Relaxed point defects in Fe5B2 (Cmmm)

Each is one defect in a periodic cell, named by the atoms that it adds and removes. Nearby atoms may have rearranged, and its site needn't be the most stable one. Unless it was free, the lattice is the bulk crystal's, which may come from another functional.

One interstitial Co atom (B24CoFe60, net moment 146.9 μB), relaxed in r2SCAN with the lattice free:
85
Lattice="8.7311 0 0 -13.0966 8.177 5.783 0 -16.3953 0.0578" pbc="T T T"
Fe 1.458 -5.193 0.033
Fe 4.361 -5.199 0.031
Fe 7.286 -5.199 0.031
Fe 0.007 -2.877 0.014
Fe 2.909 -2.877 0.014
Fe 1.458 -8.188 0.057
Fe 4.352 -8.193 0.05
Fe 7.295 -8.193 0.05
B 1.458 -14.729 0.201
Co 1.458 -13.04 1.436
Fe -2.908 -6.752 1.439
B -2.908 -4.553 1.446
B 0.004 -4.543 1.449
B 2.911 -4.543 1.449
B -1.453 -3.549 1.45
B 4.369 -3.549 1.45
Fe -1.46 -1.369 1.442
Fe 4.375 -1.369 1.442
B -1.449 -12.8 1.497
B 4.365 -12.8 1.497
B -2.908 -11.803 1.495
B -0.013 -11.78 1.49
B 2.929 -11.78 1.49
Fe -2.908 -9.614 1.477
Fe 0.004 -9.62 1.479
Fe 2.911 -9.62 1.479
Fe 0.01 -6.753 1.46
Fe 2.905 -6.753 1.46
B 1.458 -3.544 1.458
Fe 1.458 -1.37 1.489
Fe -1.463 1.424 1.471
Fe 4.379 1.424 1.471
Fe 1.458 1.223 1.969
Fe -4.356 -11.133 2.945
Fe -1.46 -11.133 2.945
Fe -4.387 -8.21 2.874
Fe -1.429 -8.21 2.874
Fe 1.458 -8.205 2.901
Fe -4.379 -5.207 2.866
Fe -1.437 -5.207 2.866
Fe 1.458 -5.216 2.875
Fe -5.816 -2.91 2.904
Fe -2.908 -2.917 2.894
Fe 0.001 -2.91 2.904
Fe -2.908 0.01 2.928
Fe -2.908 2.968 2.912
Fe 1.458 -11.107 2.972
Fe -5.72 -0.065 3.027
Fe -0.095 -0.065 3.027
Fe -5.708 2.923 3.023
Fe -0.108 2.923 3.023
Fe -2.908 -6.756 4.091
Fe -8.698 -6.792 4.311
Fe -5.849 -6.792 4.311
B -8.694 -4.575 4.301
B -5.853 -4.575 4.301
B -2.908 -4.59 4.331
B -7.273 -3.57 4.34
B -4.369 -3.593 4.343
B -1.446 -3.593 4.343
B -7.273 3.607 4.347
Fe -8.738 -9.585 4.393
Fe -5.809 -9.585 4.393
Fe -2.908 -9.569 4.377
Fe -7.273 -1.413 4.398
Fe -4.334 -1.427 4.394
Fe -1.481 -1.427 4.394
Fe -4.327 1.424 4.413
Fe -1.489 1.424 4.413
B -4.338 3.64 4.388
B -1.478 3.64 4.388
B -8.731 4.622 4.353
B -5.816 4.622 4.353
B -2.908 4.647 4.359
Fe -7.273 1.412 4.45
Fe -10.033 -5.268 5.682
Fe -4.514 -5.268 5.682
Fe -7.273 -8.178 5.83
Fe -13.059 -8.128 5.833
Fe -10.218 -8.128 5.833
Fe -7.273 -5.252 5.805
Fe -8.719 -2.961 5.814
Fe -5.828 -2.961 5.814
Fe -11.639 -2.92 5.779
Fe -7.273 5.281 5.785
